Relaxed point defects in InAsS3 (Cmc21)

Each is one defect in a periodic cell, named by the atoms that it adds and removes. Nearby atoms may have rearranged, and its site needn't be the most stable one. Unless it was free, the lattice is the bulk crystal's, which may come from another functional.

One interstitial S atom (As10In10S31, charge -2), loosely relaxed in r2SCAN+rVV10:
51
Lattice="7.3838 0 -6.3135 5.5379 9.3565 0 5.5379 -9.3565 6.3135" pbc="T T T"
S 9.176 4.719 -5.413
S 11.097 7.916 -4.393
S 9.264 -1.534 -4.301
S 7.396 1.602 -4.152
S 10.962 1.576 -4.141
In 9.299 6.398 -3.267
In 11.037 -3.169 -3.161
As 9.183 2.87 -3.175
In 12.89 6.372 -3.233
As 5.525 2.837 -3.134
As 12.81 2.592 -3.021
S 11.044 4.855 -2.261
S 9.141 -4.562 -2.205
S 7.422 4.867 -2.234
S 9.197 1.739 -1.162
S 11.056 -1.484 -1.069
S 14.682 -1.497 -1.07
S 7.505 -1.37 -1.119
S 3.754 -1.307 -1.1
S 5.551 1.698 -1.051
S 12.744 1.687 -0.913
S 16.405 1.704 -0.889
As 9.182 -2.657 -0.168
In 12.863 -6.237 -0.05
As 12.917 -2.774 -0.077
As 5.491 -2.702 -0.1
As 16.667 -2.548 -0.12
In 7.371 3.205 -0.083
As 7.56 6.825 -0.058
In 9.096 -6.114 0.021
In 3.705 3.211 0.024
In 10.936 2.845 0.452
S 9.159 5.199 0.677
S 7.175 -4.654 0.95
S 5.587 4.74 0.932
S 11.025 -4.656 0.985
S 9.188 -1.609 1.909
S 12.969 -1.605 1.938
S 5.445 -1.724 1.987
S 8.881 2.849 2.022
S 9.384 -7.793 2.244
S 11.634 1.157 2.302
S 6.674 0.796 2.685
In 7.355 -3.106 3.113
In 11.08 -2.939 3.127
As 8.878 0.983 3.218
As 7.427 -6.758 3.252
S 5.528 -4.677 4.09
S 9.285 -4.553 4.093
S 10.823 -1.27 5.116
S 7.428 -7.725 5.347

One interstitial S atom (As10In10S31), loosely relaxed in r2SCAN+rVV10:
51
Lattice="7.3838 0 -6.3135 5.5379 9.3565 0 5.5379 -9.3565 6.3135" pbc="T T T"
S 9.247 4.777 -5.333
S 11.11 7.83 -4.286
S 9.247 -1.576 -4.246
S 7.4 1.575 -4.169
S 10.872 1.552 -4.184
As 12.626 2.747 -3.256
As 9.09 2.785 -3.137
In 12.941 6.336 -3.138
In 9.257 6.42 -3.149
S 9.251 -4.678 -2.234
S 7.402 4.833 -2.242
S 11.092 4.778 -2.187
S 12.824 1.638 -1.2
S 5.474 1.739 -1.249
S 11.087 -1.496 -1.059
S 9.156 1.653 -1.106
S 7.334 -1.458 -1.007
S 14.774 -1.451 -0.99
S 3.685 -1.406 -0.977
S 16.779 1.675 -0.92
In 9.184 -6.276 -0.089
As 9.333 -2.781 -0.077
In 7.336 3.241 -0.136
As 5.6 -2.689 -0.019
As 16.684 -2.654 0.013
As 12.983 -2.647 -0.013
In 11.035 3.09 0
In 3.656 3.161 -0.049
As 7.421 6.747 0.006
In 12.974 -6.133 0.061
S 7.364 -4.663 0.926
S 11.015 -4.582 0.911
S 5.485 4.736 0.942
S 9.193 4.621 0.97
S 6.658 1.349 1.594
S 9.283 -1.619 1.924
S 12.947 -1.499 1.997
S 9.241 -7.801 2.099
S 5.509 -1.637 2.053
S 11.228 1.515 2.172
As 10.937 -6.515 3.07
In 3.71 -3.132 3.139
In 7.424 -2.998 3.125
In 11.119 -2.945 3.131
S 7.923 0.866 3.116
As 7.356 -6.551 3.157
As 9.335 2.61 3.292
S 5.64 -4.617 4.134
S 9.29 -4.561 4.094
S 7.387 -7.655 5.196
S 11.108 -1.396 5.321

One interstitial S atom (As10In10S31, charge +2), loosely relaxed in r2SCAN+rVV10:
51
Lattice="7.3838 0 -6.3135 5.5379 9.3565 0 5.5379 -9.3565 6.3135" pbc="T T T"
S 9.207 4.559 -5.289
S 8.729 -0.239 -5.108
S 11.157 7.709 -4.435
S 7.642 1.248 -4.163
S 11.093 1.47 -3.956
S 9.197 -1.473 -3.568
In 9.333 6.292 -3.291
In 12.888 6.195 -3.158
As 9.335 2.631 -3.014
As 5.226 2.704 -2.998
As 12.919 2.716 -3.005
S 9.284 -4.703 -2.153
S 11.092 4.654 -2.131
S 7.455 4.874 -1.987
S 3.668 -1.584 -1.11
S 14.827 -1.56 -1.067
S 11.151 -1.589 -1.009
S 5.437 1.542 -1.029
S 9.25 1.537 -0.993
S 16.596 1.542 -1.027
S 12.909 1.583 -1.001
S 7.282 -1.544 -0.938
As 7.45 6.414 -0.294
In 12.921 -6.339 0.018
As 5.549 -2.756 0.014
As 9.224 -2.746 -0.03
As 12.984 -2.741 -0.034
In 9.217 -6.361 0.101
In 7.341 2.887 0.128
In 3.654 2.992 0.146
In 11.056 3.034 0.12
S 11.082 -4.741 0.941
S 7.382 -4.682 0.967
S 5.536 4.57 0.991
S 9.162 4.624 0.971
S 5.453 -1.628 2.045
S 9.222 -1.62 1.982
S 12.98 -1.627 1.968
S 9.274 -7.942 2.228
S 11.068 1.424 2.224
S 7.364 1.375 2.293
In 11.086 -3.101 2.987
In 7.383 -3.025 3.068
As 7.237 -6.652 3.186
In 3.81 -3.245 3.171
As 9.14 2.605 3.245
S 9.392 -4.891 4.103
S 5.712 -4.765 4.129
S 11.047 -1.642 5.082
S 7.364 -7.758 5.185
As 9.313 -2.792 6.207

One interstitial S atom (As10In10S31, charge -1, atomic moments summing to 0.7 μB), loosely relaxed in r2SCAN+rVV10:
51
Lattice="7.3838 0 -6.3135 5.5379 9.3565 0 5.5379 -9.3565 6.3135" pbc="T T T"
S 9.172 4.715 -5.402
S 11.103 7.909 -4.388
S 9.274 -1.523 -4.31
S 7.412 1.62 -4.121
S 10.934 1.557 -4.127
In 9.3 6.399 -3.283
In 11.049 -3.133 -3.162
As 9.151 2.891 -3.156
In 12.906 6.381 -3.245
As 5.513 2.849 -3.117
As 12.731 2.573 -3.016
S 9.147 -4.548 -2.207
S 7.443 4.853 -2.223
S 11.074 4.865 -2.205
S 11.035 -1.488 -1.055
S 14.685 -1.485 -1.081
S 7.48 -1.383 -1.111
S 3.778 -1.32 -1.112
S 9.181 1.764 -1.129
S 5.538 1.709 -1.048
S 12.744 1.652 -0.938
S 16.418 1.672 -0.864
As 9.181 -2.69 -0.164
In 12.858 -6.233 -0.058
As 12.914 -2.761 -0.084
As 5.526 -2.693 -0.141
As 16.67 -2.552 -0.117
As 7.575 6.819 -0.056
In 9.102 -6.13 -0.003
In 3.689 3.2 0.025
In 7.354 3.211 -0.043
In 10.933 2.865 0.439
S 9.182 5.181 0.713
S 7.192 -4.661 0.943
S 5.564 4.75 0.94
S 11.027 -4.649 0.973
S 9.195 -1.624 1.917
S 12.962 -1.595 1.935
S 5.503 -1.657 1.96
S 8.853 2.816 2.084
S 9.371 -7.794 2.248
S 11.607 1.166 2.283
S 6.644 0.841 2.507
In 7.367 -3.108 3.116
In 11.092 -2.946 3.122
As 7.433 -6.764 3.24
As 8.893 0.932 3.239
S 5.529 -4.651 4.087
S 9.288 -4.563 4.097
S 10.868 -1.297 5.137
S 7.413 -7.727 5.327

One interstitial S atom (As10In10S31, charge +1, atomic moments summing to 0.7 μB), loosely relaxed in r2SCAN+rVV10:
51
Lattice="7.3838 0 -6.3135 5.5379 9.3565 0 5.5379 -9.3565 6.3135" pbc="T T T"
S 9.246 4.584 -5.32
S 6.667 1.366 -4.684
S 9.309 -1.687 -4.347
S 11.097 7.653 -4.292
S 11.236 1.439 -4.074
S 7.967 0.781 -3.31
In 9.271 6.197 -3.159
In 12.992 6.28 -3.153
As 12.955 2.739 -3.116
As 9.418 2.574 -3.003
S 9.323 -4.64 -2.186
S 7.421 4.644 -2.224
S 11.176 4.667 -2.165
S 5.494 1.612 -1.181
S 16.595 1.668 -1.19
S 12.956 1.628 -1.088
S 3.721 -1.541 -1.037
S 7.41 -1.493 -0.995
S 11.142 -1.459 -0.984
S 14.819 -1.466 -0.991
S 9.4 1.619 -0.914
In 12.908 -6.125 -0.118
In 7.373 3.06 -0.054
As 7.502 6.537 -0.057
In 9.226 -6.262 -0.027
As 16.718 -2.753 -0.019
As 5.63 -2.703 -0.011
As 9.328 -2.709 0.017
As 13.008 -2.641 0.01
In 3.692 3.018 0.068
In 11.16 3.152 0.088
S 9.213 4.701 0.944
S 11.037 -4.655 0.975
S 7.437 -4.64 0.998
S 5.542 4.641 0.967
S 5.587 -1.564 2.007
S 9.294 -1.578 2.037
S 12.99 -1.59 2.056
S 7.424 1.503 2.128
S 9.065 -7.841 2.195
S 11.113 1.512 2.182
In 7.441 -2.986 3.146
As 9.133 2.77 3.123
As 7.262 -6.641 3.22
As 10.73 -6.565 3.152
In 3.76 -3.013 3.152
In 11.145 -3.023 3.176
S 9.317 -4.687 4.139
S 5.61 -4.589 4.072
S 7.346 -7.748 5.252
S 11.09 -1.503 5.328
